Relaxed point defects in NaSbO2 (C2/c)

Each is one defect in a periodic cell, named by the atoms that it adds and removes. Nearby atoms may have rearranged, and its site needn't be the most stable one. Unless it was free, the lattice is the bulk crystal's, which may come from another functional.

One O vacancy (Na16O31Sb16, charge +2), loosely relaxed in r2SCAN:
63
Lattice="-7.5113 -7.5972 0.0393 7.5113 -7.5972 -0.0393 -6.8769 0 8.7019" pbc="T T T"
O -3.189 -12.014 1.031
Sb 2.7 -10.513 1.021
O -2.627 -7.775 1.037
Na 3.274 -6.591 0.992
Sb -0.853 -14.37 1.102
O 1.387 -11.981 1.12
Na -0.914 -11.015 1.079
O 5.192 -8.098 1.118
O -6.837 -8.023 1.121
Na -4.759 -6.647 1.135
Sb -1.176 -6.492 1.122
O 1.291 -4.15 1.091
O -3.121 -3.936 1.088
Na -0.866 -2.639 1.084
Sb -4.595 -10.619 1.158
O -0.809 -7.497 2.878
Sb -2.583 -8.514 3.138
O -4.799 -11.131 3.249
O 3.429 -7.171 3.248
Sb 1.078 -4.642 3.183
O -4.96 -3.213 3.233
Na -2.616 -12.483 3.284
O -0.437 -11.218 3.258
Na 1.336 -8.583 3.283
Na -6.392 -8.501 3.326
O -4.076 -7.203 3.306
O -8.556 -7.12 3.308
Na -2.668 -4.145 3.269
O -0.315 -3.234 3.296
Sb -2.539 -0.817 3.325
Sb -6.29 -4.695 3.358
O -2.553 -7.955 5.232
Sb -0.609 -10.569 5.325
Na -0.392 -6.796 5.332
O -6.608 -11.932 5.406
Na -4.315 -10.854 5.402
O 1.752 -8.087 5.433
Sb -4.126 -6.75 5.373
O -2.139 -4.018 5.418
Sb -4.313 -14.326 5.454
O -2.087 -11.89 5.508
Sb -7.998 -10.529 5.509
O -5.758 -7.974 5.52
O -10.24 -7.92 5.501
Na -8.128 -6.581 5.535
O -6.572 -4.211 5.46
Na -4.398 -2.748 5.46
Sb -5.815 -8.477 7.465
Na -2.093 -8.548 7.538
Sb -2.325 -4.63 7.464
Na -6.052 -12.534 7.593
O -8.26 -11.032 7.6
O -3.902 -11.01 7.619
O -4.197 -7.413 7.553
O -0.006 -7.176 7.6
O -12.047 -7.109 7.62
Na -6.043 -4.53 7.633
O -3.783 -3.301 7.629
O -8.346 -3.161 7.555
Sb -6 -0.846 7.636
Na -10.064 -8.662 7.68
Sb -9.767 -4.523 7.704
O -7.059 -7.066 8.154

One O vacancy (Na16O31Sb16, charge +1, atomic moments summing to 0.5 μB), loosely relaxed in r2SCAN:
63
Lattice="-7.5113 -7.5972 0.0393 7.5113 -7.5972 -0.0393 -6.8769 0 8.7019" pbc="T T T"
O -3.172 -11.966 1.029
Sb 2.768 -10.455 1.026
Na 3.173 -6.54 1.018
Sb -0.836 -14.336 1.098
O 1.349 -11.826 1.084
Na -0.946 -10.837 1.069
Sb -4.61 -10.597 1.103
O -6.821 -7.997 1.137
O -2.371 -7.984 1.132
O 5.169 -8.026 1.093
Sb -0.757 -6.852 1.127
Na -4.597 -6.71 1.134
O 1.318 -4.181 1.078
O -3.126 -3.998 1.1
Na -0.864 -2.768 1.082
O -4.804 -11.059 3.233
O -0.905 -7.368 3.233
Sb 1.131 -4.655 3.195
Na -2.628 -4.462 3.238
O -4.94 -3.204 3.235
Na -2.635 -12.384 3.277
O -0.426 -11.096 3.255
Na 1.284 -8.585 3.328
Na -6.379 -8.524 3.297
Sb -2.537 -8.483 3.277
O 3.404 -7.174 3.25
O -8.571 -7.112 3.286
O -4.003 -7.139 3.314
Sb -6.318 -4.634 3.293
O -0.337 -3.318 3.272
Sb -2.556 -0.812 3.291
O -6.583 -11.884 5.408
Na -4.306 -10.647 5.401
Sb -0.599 -10.584 5.391
O -5.661 -8.148 5.432
O -2.662 -7.96 5.406
Na -0.439 -6.777 5.414
Sb -4.207 -6.742 5.406
O -6.566 -4.227 5.425
O -2.132 -4.101 5.402
Sb -4.312 -14.345 5.468
O -2.075 -11.904 5.494
Sb -8.036 -10.544 5.456
O 1.755 -8.102 5.473
O -10.25 -7.945 5.464
Na -8.223 -6.488 5.476
Na -4.365 -2.793 5.454
Sb -6.002 -8.435 7.404
Sb -2.311 -4.647 7.478
Na -6.048 -12.404 7.596
O -8.279 -11.008 7.576
O -3.836 -10.917 7.618
Na -9.785 -8.495 7.648
Na -2.21 -8.537 7.595
O -11.983 -7.167 7.644
O -4.478 -7.218 7.605
O 0.031 -7.172 7.622
O -7.479 -7.143 7.595
Na -6.073 -4.681 7.612
O -3.803 -3.363 7.61
O -8.297 -3.29 7.592
Sb -9.797 -4.571 7.731
Sb -5.973 -0.863 7.667

One Na vacancy (Na15O32Sb16, charge -1), loosely relaxed in r2SCAN:
63
Lattice="-7.5113 -7.5972 0.0393 7.5113 -7.5972 -0.0393 -6.8769 0 8.7019" pbc="T T T"
Sb -0.864 -14.424 1.081
O -3.329 -12.094 1.061
O 1.611 -12.115 1.129
Sb -4.616 -10.602 1.06
Sb 2.891 -10.616 1.11
O -6.855 -8.096 1.082
O 5.138 -8.109 1.096
O -2.45 -7.804 1.091
O 0.728 -7.791 1.081
Na -4.663 -6.651 1.064
Sb -0.866 -6.618 1.072
Na 2.967 -6.631 1.101
O -2.981 -4.104 1.055
O 1.267 -4.104 1.114
Na -0.847 -2.821 1.08
Na -2.382 -12.036 3.121
Sb -2.561 -8.416 3.137
O -4.856 -10.852 3.237
Na 1.126 -8.555 3.184
O -1.094 -7.076 3.205
Na -2.557 -4.707 3.242
O -0.219 -10.941 3.269
Na -6.315 -8.563 3.288
O -8.551 -7.238 3.27
O -4.153 -7.241 3.277
O 3.397 -7.243 3.268
Sb -6.302 -4.704 3.313
Sb 1.175 -4.568 3.27
O -4.744 -3.485 3.279
O -0.37 -3.34 3.293
Sb -2.58 -0.886 3.298
Sb -4.302 -14.343 5.431
O -2.036 -11.752 5.409
Sb -0.485 -10.511 5.384
Na -4.302 -10.386 5.435
O -2.775 -8.095 5.361
O 1.68 -8.016 5.402
Sb -4.3 -6.84 5.436
Na -0.555 -6.754 5.411
O -2.082 -4.247 5.418
Na -4.285 -2.96 5.435
O -6.548 -11.739 5.46
Sb -8.118 -10.524 5.474
O -5.805 -8.12 5.522
O -10.276 -8.005 5.474
Na -8.047 -6.745 5.458
O -6.502 -4.214 5.467
O -8.363 -10.924 7.597
O -3.755 -10.885 7.626
Na -2.281 -8.573 7.589
O -0.052 -7.262 7.596
O -12.006 -7.205 7.593
O -4.443 -7.227 7.594
Na -6.028 -4.696 7.629
Sb -2.268 -4.703 7.572
Sb -9.755 -4.564 7.599
O -3.829 -3.485 7.591
O -8.24 -3.3 7.57
Sb -6.002 -0.881 7.575
Na -9.691 -8.569 7.682
Sb -6.016 -8.428 7.744
O -7.511 -7.121 7.651
Na -6.202 -12.045 7.75

One Sb vacancy (Na16O32Sb15, charge -3), loosely relaxed in r2SCAN:
63
Lattice="-7.5113 -7.5972 0.0393 7.5113 -7.5972 -0.0393 -6.8769 0 8.7019" pbc="T T T"
Sb 2.885 -10.433 0.9
O -6.378 -8.765 0.993
O 0.66 -7.989 1.037
O -3.087 -11.907 1.076
O 1.389 -11.946 1.111
Na -0.851 -10.539 1.094
O -2.384 -7.998 1.148
Na -4.702 -6.709 1.09
Sb -0.867 -6.738 1.083
Na 2.944 -6.678 1.091
O -3.143 -4.156 1.055
O 1.464 -4.194 1.119
Na -0.867 -2.699 1.087
O 4.608 -8.753 1.162
Sb -4.596 -10.43 1.264
Na -2.312 -12.724 3.129
Na 1.318 -8.59 3.142
Na -6.532 -8.168 3.18
O -1.038 -7.153 3.226
O -8.586 -7.114 3.227
O 3.542 -7.116 3.244
Sb 1.13 -4.71 3.187
Sb -6.232 -4.556 3.231
O -4.812 -3.162 3.16
Sb -2.483 -0.85 3.159
O -4.929 -10.987 3.347
O -0.315 -10.977 3.253
Sb -2.582 -8.388 3.321
O -4.082 -7.095 3.286
Na -2.639 -4.449 3.25
O -0.41 -3.478 3.257
O 1.71 -7.992 5.241
Sb -4.295 -14.376 5.447
O -1.883 -12.062 5.446
O -6.688 -12.039 5.446
Na -4.3 -10.848 5.436
Sb -0.538 -10.6 5.438
O -5.857 -7.865 5.444
O -2.764 -7.87 5.435
Na -0.353 -6.734 5.402
Sb -4.31 -6.631 5.423
O -6.369 -4.012 5.43
Na -4.28 -2.573 5.439
Sb -8.04 -10.591 5.452
Na -8.226 -6.764 5.473
O -2.19 -4.031 5.457
O -10.327 -8.031 5.626
O -3.65 -10.977 7.516
O -8.262 -10.972 7.627
Sb -5.999 -8.386 7.565
O -7.574 -7.187 7.65
O -12.139 -7.139 7.634
O -4.522 -7.067 7.576
O -0.014 -7.101 7.648
Na -5.941 -4.448 7.627
O -8.154 -3.501 7.619
Na -9.925 -8.587 7.74
Na -2.094 -8.111 7.691
Sb -9.714 -4.705 7.695
Sb -2.342 -4.552 7.655
O -3.763 -3.162 7.707
Sb -6.134 -0.854 7.706
Na -6.285 -12.724 7.759

One Sb vacancy (Na16O32Sb15, charge -2, atomic moments summing to 0.8 μB), loosely relaxed in r2SCAN:
63
Lattice="-7.5113 -7.5972 0.0393 7.5113 -7.5972 -0.0393 -6.8769 0 8.7019" pbc="T T T"
Sb 3 -10.435 0.921
O 1.374 -11.759 1.035
O -6.386 -8.852 0.977
O 0.687 -8.031 1.004
O -3.105 -11.904 1.094
Na -0.915 -10.359 1.095
O 4.302 -8.912 1.121
O -2.34 -8.075 1.14
Na -4.578 -6.797 1.055
Sb -0.851 -6.786 1.067
Na 2.872 -6.575 1.101
O -3.139 -4.241 1.071
O 1.47 -4.22 1.147
Na -0.801 -2.81 1.112
Sb -4.634 -10.406 1.275
Na -2.281 -12.696 3.116
Na 1.279 -8.537 3.142
O -4.814 -3.064 3.079
O -0.322 -10.917 3.242
Na -6.528 -8.253 3.188
O -1.012 -7.165 3.215
O 3.546 -7.069 3.247
Sb 1.147 -4.695 3.223
Sb -6.24 -4.473 3.169
Sb -2.57 -8.384 3.343
O -8.583 -7.121 3.251
O -4.03 -7.051 3.268
Na -2.587 -4.623 3.261
O -0.455 -3.548 3.278
Sb -2.506 -0.806 3.329
O -5.015 -10.871 3.393
O 1.701 -7.974 5.239
O -1.875 -12.033 5.447
Sb -0.502 -10.596 5.444
O -5.843 -7.828 5.416
O -2.758 -7.834 5.444
Na -0.381 -6.738 5.428
Sb -4.297 -6.589 5.402
O -6.348 -4.037 5.362
Na -4.294 -2.636 5.45
Sb -4.32 -14.36 5.481
O -6.713 -12.065 5.496
Na -4.344 -10.77 5.501
Sb -8.057 -10.616 5.461
O -10.326 -8.048 5.527
Na -8.118 -6.686 5.457
O -2.224 -4.019 5.462
Sb -5.972 -8.37 7.523
O -8.299 -10.922 7.635
O -3.505 -10.814 7.568
O -7.601 -7.254 7.625
O -12.094 -7.232 7.619
O -4.574 -6.967 7.558
Na -5.892 -4.52 7.623
O -8.077 -3.587 7.62
Na -9.842 -8.649 7.669
Na -2.146 -8.139 7.682
O -0.011 -7.175 7.687
Sb -9.695 -4.701 7.659
Sb -2.354 -4.538 7.697
O -3.791 -3.166 7.721
Sb -6.127 -0.918 7.683
Na -6.418 -12.728 7.816

One interstitial O atom (Na16O33Sb16, charge -2), loosely relaxed in r2SCAN:
65
Lattice="-7.5113 -7.5972 0.0393 7.5113 -7.5972 -0.0393 -6.8769 0 8.7019" pbc="T T T"
Sb -4.6 -10.148 0.867
O -3.22 -11.6 1.012
O 0.308 -8.486 0.96
Na 3.082 -6.892 1.043
O 1.247 -3.619 1.043
Sb -0.867 -14.44 1.134
O 1.305 -11.859 1.086
Sb 2.833 -10.597 1.081
Na -0.95 -10.418 1.056
O 5.279 -8.272 1.12
O -6.706 -7.875 1.064
Sb -0.789 -6.827 1.14
Na -4.457 -6.691 1.095
O -3.183 -4.297 1.064
Na -0.974 -2.878 1.117
O -2.482 -8.156 1.243
O 1.078 -6.177 1.83
O -4.627 -10.09 2.895
Sb 1.397 -4.522 2.855
Na 1.199 -8.185 3.131
Na -2.743 -11.909 3.191
O -0.461 -11.121 3.223
O 3.564 -7.226 3.231
O -1.034 -7.12 3.213
Na -2.503 -5.026 3.208
Sb -6.418 -4.735 3.221
O -0.419 -3.803 3.214
O -4.922 -3.445 3.239
Na -6.157 -8.371 3.252
Sb -2.544 -8.45 3.32
O -8.422 -7.381 3.309
O -3.968 -7.056 3.398
Sb -2.49 -0.952 3.407
Sb -0.552 -10.556 5.325
Sb -4.221 -14.239 5.36
O -2.188 -11.655 5.41
Sb -8.071 -10.758 5.352
Na -4.495 -10.461 5.372
O -5.65 -8.206 5.434
O 1.707 -7.826 5.369
Na -7.942 -6.644 5.421
Na -0.504 -6.5 5.41
O -6.687 -4.391 5.406
O -2.102 -4.409 5.426
Na -4.313 -3.188 5.358
O -10.235 -7.967 5.496
O -2.637 -7.927 5.527
O -6.613 -11.976 5.628
Sb -4.249 -6.828 5.572
O -8.532 -10.756 7.534
O -7.437 -7.235 7.5
O -3.994 -3.618 7.475
O -3.849 -10.993 7.626
Sb -6.067 -8.624 7.584
Na -2.181 -8.641 7.606
Na -9.515 -8.492 7.612
O -0.025 -7.115 7.641
O -12.031 -6.934 7.557
Sb -9.789 -4.593 7.584
Sb -2.337 -4.625 7.631
O -8.338 -3.249 7.571
Sb -5.952 -0.705 7.55
Na -5.915 -12.466 7.652
O -4.477 -7.429 7.681
Na -6.057 -4.778 7.72

One interstitial O atom (Na16O33Sb16, charge -1, atomic moments summing to 0.7 μB), loosely relaxed in r2SCAN:
65
Lattice="-7.5113 -7.5972 0.0393 7.5113 -7.5972 -0.0393 -6.8769 0 8.7019" pbc="T T T"
Sb -4.615 -10.205 0.932
O 0.339 -8.562 0.964
Na 3.044 -6.847 1.026
O 1.232 -3.649 1.031
Sb -0.884 -14.425 1.114
O 1.369 -11.918 1.109
O -3.228 -11.638 1.063
Sb 2.882 -10.636 1.11
Na -0.873 -10.538 1.078
O 5.256 -8.25 1.104
O -6.737 -7.881 1.055
Sb -0.762 -6.932 1.071
Na -4.529 -6.625 1.084
O -3.114 -4.313 1.055
Na -0.963 -2.824 1.11
O -2.491 -7.995 1.157
O 0.965 -6.113 1.724
Sb 1.372 -4.492 2.913
O -4.845 -10.373 3.033
Na 1.216 -8.189 3.125
Na -2.659 -12.067 3.206
O -0.405 -11.118 3.247
O 3.523 -7.224 3.208
O -1.05 -7.117 3.181
Na -2.528 -4.952 3.227
O -0.415 -3.702 3.233
Na -6.223 -8.4 3.256
Sb -2.57 -8.394 3.303
O -8.464 -7.325 3.296
Sb -6.376 -4.758 3.26
O -4.841 -3.509 3.258
O -4.027 -7.057 3.378
Sb -2.511 -0.929 3.37
Sb -4.238 -14.237 5.343
Sb -0.52 -10.546 5.339
O -2.146 -11.664 5.411
Sb -8.064 -10.725 5.372
Na -4.419 -10.487 5.398
O -5.754 -8.11 5.448
O 1.687 -7.823 5.359
Na -7.944 -6.691 5.449
Na -0.488 -6.5 5.391
O -6.63 -4.352 5.436
Na -4.287 -3.08 5.374
O -6.535 -11.892 5.546
O -10.264 -7.974 5.476
O -2.701 -8.002 5.453
O -2.067 -4.413 5.461
Sb -4.271 -6.818 5.577
O -12.046 -6.921 7.544
O -3.904 -3.45 7.521
Sb -5.968 -0.684 7.541
Na -5.917 -12.418 7.631
O -3.811 -10.995 7.636
O -8.428 -10.849 7.582
Sb -6.053 -8.664 7.557
Na -2.205 -8.654 7.589
Na -9.594 -8.54 7.581
O -7.454 -7.262 7.596
O -0.051 -7.111 7.611
Sb -9.758 -4.601 7.577
Sb -2.329 -4.616 7.648
O -8.296 -3.261 7.568
O -4.461 -7.481 7.655
Na -6.063 -4.627 7.701

One interstitial Na atom (Na17O32Sb16, charge +1), loosely relaxed in r2SCAN:
65
Lattice="-7.5113 -7.5972 0.0393 7.5113 -7.5972 -0.0393 -6.8769 0 8.7019" pbc="T T T"
O -3.297 -11.951 1.046
Na -0.974 -10.608 1.05
Sb 2.79 -10.63 1.028
Sb -4.672 -10.523 1.047
O -3.207 -4.304 1.046
O 1.143 -3.972 1.04
O 1.275 -11.894 1.108
O -2.191 -8.147 1.126
O -6.69 -7.876 1.147
O 0.889 -7.804 1.088
Na 3.241 -7.324 1.14
Sb -0.796 -6.755 1.13
Sb -0.82 -14.385 1.221
O 5.341 -8.242 1.186
Na -4.6 -6.547 1.16
Na -1.125 -2.811 1.152
Na -2.717 -12.387 3.21
O -0.491 -11.124 3.184
O -4.976 -10.827 3.165
O -0.943 -7.213 3.23
Na -2.664 -4.767 3.248
Sb 1.086 -4.594 3.161
O -4.931 -3.351 3.228
Na -6.242 -8.548 3.313
Sb -2.488 -8.455 3.287
Na 1.261 -8.413 3.292
O 3.575 -7.177 3.324
O -3.988 -7.148 3.33
Sb -6.392 -4.689 3.287
O -0.51 -3.447 3.27
O -8.415 -7.288 3.388
Sb -2.451 -0.903 3.486
Sb -0.709 -10.489 5.195
O -6.657 -11.915 5.377
O -2.23 -11.724 5.371
Sb -8.151 -10.607 5.436
Na -4.42 -10.537 5.405
O -2.598 -7.96 5.401
Na -0.447 -6.653 5.431
O -6.713 -4.194 5.403
O -2.194 -4.24 5.442
Na -4.316 -2.966 5.393
Sb -4.235 -14.288 5.478
O -5.619 -8.327 5.539
O 1.777 -7.984 5.492
Sb -4.243 -6.889 5.493
Na -7.98 -6.574 5.538
O -10.177 -7.908 5.565
Na -6.367 -3.71 7.537
O -8.516 -3.092 7.533
Na -6.1 -12.405 7.6
O -3.971 -11.122 7.604
O -8.42 -10.963 7.592
Na -2.051 -8.555 7.568
O -4.265 -7.515 7.622
O -7.286 -7.095 7.647
Sb -2.341 -4.725 7.551
Sb -9.821 -4.584 7.559
O -4.015 -3.645 7.585
Sb -5.952 -8.564 7.671
Na -9.67 -8.441 7.683
O -11.912 -7.081 7.66
O 0.078 -7.044 7.679
Sb -5.929 -0.723 7.686
Na -5.22 -5.707 8.435

One interstitial Sb atom (Na16O32Sb17, charge +3), loosely relaxed in r2SCAN:
65
Lattice="-7.5113 -7.5972 0.0393 7.5113 -7.5972 -0.0393 -6.8769 0 8.7019" pbc="T T T"
Sb -0.984 -4.534 0.823
Sb -0.838 -14.039 1.042
O -3.097 -11.733 1.016
O 0.857 -8.404 1.047
O 1.48 -11.941 1.147
Sb -4.785 -10.709 1.082
Sb 2.985 -10.697 1.066
Na -0.892 -10.579 1.08
O 5.202 -7.773 1.056
Na 2.97 -6.74 1.058
Na -4.614 -6.504 1.105
O 1.503 -4.719 1.059
O -2.325 -8.421 1.154
O -6.818 -7.711 1.159
Sb -0.741 -7.324 1.199
O -3.029 -4.509 1.217
Na -0.756 -1.859 1.259
O -0.567 -3.899 2.695
Na -2.596 -12.327 3.177
O -4.972 -11.128 3.217
O -0.29 -10.929 3.242
O -0.918 -7.597 3.23
Na 1.38 -8.703 3.295
Sb -2.648 -8.605 3.343
Na -6.173 -8.075 3.251
O -3.956 -7.115 3.288
O 3.416 -7.149 3.313
O -8.593 -6.842 3.281
Sb 1.159 -4.895 3.3
O -4.822 -3.304 3.278
Sb -2.464 -0.655 3.297
Sb -6.317 -4.624 3.357
Na -2.837 -4.728 3.475
O -2.239 -11.487 5.206
O -6.765 -11.841 5.287
Na -4.471 -10.449 5.334
Sb -0.541 -10.378 5.312
O -5.752 -7.991 5.439
O -2.699 -8.017 5.427
Na -0.475 -6.909 5.404
Sb -4.249 -14.371 5.498
O 1.819 -8.119 5.513
O -10.161 -7.946 5.454
Na -7.931 -6.683 5.525
Sb -4.2 -6.746 5.452
O -6.724 -4.239 5.513
O -2.214 -3.989 5.466
Na -4.309 -2.722 5.466
Sb -8.142 -10.455 5.557
Sb -9.897 -4.536 7.131
Na -5.683 -4.957 7.425
O -8.302 -10.812 7.545
Sb -5.89 -8.561 7.518
O -8.687 -2.988 7.455
Na -6.053 -12.335 7.56
O -3.998 -11.176 7.586
Na -2.271 -8.46 7.639
O -11.852 -7.223 7.65
O -4.444 -7.222 7.573
O 0.151 -6.924 7.594
Sb -2.299 -4.584 7.567
O -3.898 -3.431 7.617
Na -9.832 -8.517 7.684
Sb -5.968 -0.74 7.698
O -7.449 -7.338 7.777

O in place of one Na atom (Na15O33Sb16, charge +1), loosely relaxed in r2SCAN:
64
Lattice="-7.5113 -7.5972 0.0393 7.5113 -7.5972 -0.0393 -6.8769 0 8.7019" pbc="T T T"
O -3.456 -12.071 0.988
Sb -4.705 -10.566 0.991
O 5.056 -7.887 1.033
Sb -0.86 -6.546 1.035
O -2.869 -3.822 1.047
O -2.358 -7.833 1.117
O 0.757 -7.675 1.082
Na -4.523 -6.86 1.085
Na 2.911 -6.549 1.061
O 1.178 -4.066 1.068
Na -0.789 -2.794 1.056
Sb -0.793 -14.552 1.206
Sb 2.854 -10.584 1.169
O -6.78 -8.114 1.198
O -5.579 -4.729 1.17
O -0.723 -12.552 1.289
O -0.456 -11.95 2.598
Na -2.744 -12.18 3.162
O -4.889 -10.826 3.197
Sb -2.4 -8.41 3.18
O -8.596 -7.131 3.232
O -1.05 -6.955 3.215
Sb -6.08 -5.026 3.242
Na -2.441 -4.67 3.189
Sb 1.114 -4.51 3.229
Na 1.149 -8.021 3.269
O -4.06 -7.351 3.315
O 3.391 -6.989 3.335
O -4.849 -3.498 3.326
O -0.38 -3.232 3.28
Sb -2.692 -0.746 3.348
Na -6.136 -8.715 3.352
O -6.838 -4.433 5.192
O -2.226 -11.638 5.415
Sb -0.609 -10.551 5.392
O -2.607 -8.057 5.417
O -10.272 -7.926 5.441
Na -7.979 -6.679 5.442
O -2.106 -4.173 5.371
Na -4.162 -2.96 5.375
O -6.615 -11.737 5.476
Sb -8.134 -10.462 5.475
Na -4.423 -10.445 5.469
O -5.7 -8.206 5.547
O 1.601 -7.705 5.504
Sb -4.213 -6.897 5.456
Na -0.601 -6.402 5.472
Sb -4.242 -14.187 5.561
O -8.271 -3.139 7.446
Na -6.003 -4.815 7.516
O -3.971 -3.483 7.526
Sb -6.014 -0.705 7.546
O -8.496 -10.798 7.576
Na -2.471 -8.621 7.642
O -11.838 -7.326 7.62
O -4.41 -7.238 7.599
O -7.452 -7.033 7.627
Sb -2.344 -4.634 7.555
O -3.788 -10.772 7.691
Na -9.629 -8.587 7.692
Sb -9.807 -4.448 7.687
Sb -6.008 -8.4 7.756
Na -6.388 -11.979 7.937
O 0.189 -6.767 7.882

O in place of one Na atom (Na15O33Sb16, charge +3), loosely relaxed in r2SCAN:
64
Lattice="-7.5113 -7.5972 0.0393 7.5113 -7.5972 -0.0393 -6.8769 0 8.7019" pbc="T T T"
O -3.45 -12.06 0.988
Sb -4.719 -10.565 1.039
O 5.059 -7.871 1.026
Sb -0.858 -6.578 1.033
O -2.86 -3.831 1.043
O -2.367 -7.838 1.126
O 0.773 -7.679 1.052
Na -4.54 -6.843 1.075
Na 2.959 -6.584 1.063
O 1.138 -4.036 1.098
Na -0.829 -2.736 1.062
Sb -0.772 -14.567 1.205
Sb 2.867 -10.584 1.164
O -6.782 -8.162 1.176
O -5.575 -4.724 1.176
O -0.726 -12.566 1.288
O -0.467 -11.959 2.594
Na -2.726 -12.294 3.172
O -4.883 -10.862 3.197
Sb -2.399 -8.382 3.196
O -8.568 -7.17 3.231
O -1.013 -6.951 3.18
Sb -6.084 -4.998 3.237
Na -2.519 -4.615 3.204
Sb 1.09 -4.502 3.227
Na 1.197 -8.105 3.258
O -4.072 -7.349 3.322
O 3.416 -6.952 3.34
O -4.85 -3.469 3.323
O -0.397 -3.207 3.346
Sb -2.7 -0.745 3.312
Na -6.207 -8.662 3.363
O -6.826 -4.416 5.189
O -6.602 -11.797 5.446
O -2.222 -11.674 5.408
Sb -0.622 -10.56 5.379
O -10.262 -7.995 5.428
O -2.591 -8.004 5.375
Sb -4.224 -6.881 5.412
Na -8.075 -6.557 5.441
O -2.15 -4.168 5.419
Na -4.199 -2.85 5.384
Sb -8.119 -10.54 5.506
Na -4.387 -10.499 5.46
O 1.613 -7.724 5.491
Na -0.545 -6.477 5.478
Sb -4.217 -14.233 5.588
O -5.709 -8.205 5.573
O -8.279 -3.139 7.432
Na -6.073 -4.677 7.508
Sb -6.033 -0.729 7.534
O -8.433 -10.831 7.568
Na -2.435 -8.635 7.621
O -11.835 -7.389 7.628
O -4.358 -7.201 7.568
O -7.461 -7.019 7.639
Sb -2.366 -4.595 7.6
O -3.957 -3.422 7.565
O -3.795 -10.767 7.682
Na -9.678 -8.576 7.69
Sb -5.972 -8.327 7.726
Sb -9.816 -4.449 7.678
O 0.192 -6.77 7.878
Na -6.329 -12.065 7.957

O in place of one Na atom (Na15O33Sb16, charge -1), loosely relaxed in r2SCAN:
64
Lattice="-7.5113 -7.5972 0.0393 7.5113 -7.5972 -0.0393 -6.8769 0 8.7019" pbc="T T T"
Na -0.447 -11.196 0.636
Sb -0.832 -14.468 0.931
O -3.209 -12.08 0.953
Sb -4.596 -10.678 0.996
O -6.901 -8.234 1.005
O 5.066 -8.009 1.041
O -2.373 -7.893 1.037
O 0.793 -7.603 1.014
Na -4.654 -6.786 1.013
Sb -0.894 -6.572 1.009
Na 2.966 -6.569 1.01
O 1.306 -4.205 1.045
Na -0.818 -2.849 1.019
O 1.661 -12.16 1.137
O -2.969 -4.01 1.083
Sb 2.848 -10.575 1.185
O 0.037 -10.013 2.427
O -0.351 -11.306 3.067
Sb -2.456 -8.496 3.087
O -1.123 -7.01 3.145
Na -2.715 -12.372 3.214
O -4.811 -10.967 3.174
Na -6.291 -8.665 3.215
Na 1.185 -8.195 3.161
O -4.131 -7.398 3.201
O -8.533 -7.181 3.184
Na -2.5 -4.743 3.198
Sb 1.139 -4.589 3.22
O -0.333 -3.272 3.199
Sb -2.618 -0.736 3.233
O 3.474 -6.966 3.269
Sb -6.182 -4.924 3.281
O -4.728 -3.617 3.338
O -2.67 -8.094 5.318
Sb -4.26 -6.934 5.321
O -2.095 -4.146 5.324
O -6.587 -11.764 5.372
O -2.146 -11.816 5.424
Sb -0.549 -10.669 5.409
Sb -8.076 -10.472 5.394
O -10.252 -7.962 5.44
O 1.716 -8.028 5.38
Na -8.064 -6.696 5.412
Na -0.533 -6.725 5.404
O -6.694 -4.491 5.351
Na -4.176 -2.812 5.364
Na -4.448 -10.53 5.496
O -5.729 -8.25 5.479
Sb -4.292 -14.334 5.56
Sb -2.289 -4.679 7.407
O -8.518 -10.773 7.508
O -0.104 -7.452 7.532
O -4.419 -7.176 7.509
Na -5.976 -4.853 7.527
O -3.924 -3.589 7.5
O -8.223 -3.384 7.507
Sb -6.014 -1.016 7.506
Na -9.664 -8.575 7.621
Na -2.345 -8.578 7.555
O -11.947 -7.423 7.604
O -7.488 -7.082 7.579
O -3.654 -10.673 7.686
Sb -5.979 -8.372 7.712
Sb -9.852 -4.525 7.692

O in place of one Na atom (Na15O33Sb16, charge +2, atomic moments summing to 0.8 μB), loosely relaxed in r2SCAN:
64
Lattice="-7.5113 -7.5972 0.0393 7.5113 -7.5972 -0.0393 -6.8769 0 8.7019" pbc="T T T"
O -3.453 -12.071 0.976
Sb -4.701 -10.56 1.024
O 5.054 -7.871 1.028
Sb -0.86 -6.562 1.037
O -2.863 -3.816 1.05
O -2.362 -7.837 1.122
O 0.767 -7.674 1.067
Na -4.529 -6.852 1.084
Na 2.932 -6.572 1.052
O 1.164 -4.04 1.086
Na -0.801 -2.762 1.061
Sb -0.781 -14.56 1.207
Sb 2.859 -10.578 1.167
O -6.787 -8.148 1.181
O -5.575 -4.723 1.174
O -0.725 -12.56 1.293
O -0.464 -11.958 2.6
Na -2.741 -12.256 3.168
O -4.877 -10.858 3.2
Sb -2.402 -8.402 3.188
O -8.576 -7.162 3.232
O -1.032 -6.96 3.202
Sb -6.079 -5.01 3.241
Na -2.495 -4.641 3.196
Sb 1.103 -4.507 3.22
Na 1.172 -8.062 3.261
O -4.069 -7.356 3.315
O 3.413 -6.953 3.336
O -4.845 -3.484 3.327
O -0.378 -3.205 3.323
Sb -2.701 -0.743 3.322
Na -6.175 -8.688 3.355
O -6.829 -4.422 5.192
O -2.219 -11.669 5.417
Sb -0.617 -10.558 5.387
O -10.271 -7.969 5.433
O -2.602 -8.031 5.397
Sb -4.225 -6.891 5.429
Na -8.036 -6.598 5.443
O -2.134 -4.154 5.391
Na -4.185 -2.882 5.378
O -6.605 -11.776 5.46
Sb -8.116 -10.509 5.493
Na -4.395 -10.474 5.464
O 1.613 -7.716 5.495
Na -0.568 -6.455 5.474
Sb -4.224 -14.209 5.584
O -5.712 -8.207 5.554
O -8.268 -3.149 7.442
Na -6.044 -4.734 7.511
O -3.963 -3.436 7.545
Sb -6.028 -0.723 7.538
O -8.46 -10.821 7.565
Na -2.461 -8.623 7.629
O -11.839 -7.366 7.628
O -4.389 -7.223 7.58
O -7.46 -7.023 7.631
Sb -2.367 -4.61 7.568
O -3.788 -10.77 7.687
Na -9.659 -8.574 7.695
Sb -5.998 -8.369 7.736
Sb -9.809 -4.451 7.694
O 0.19 -6.768 7.88
Na -6.353 -12.025 7.952
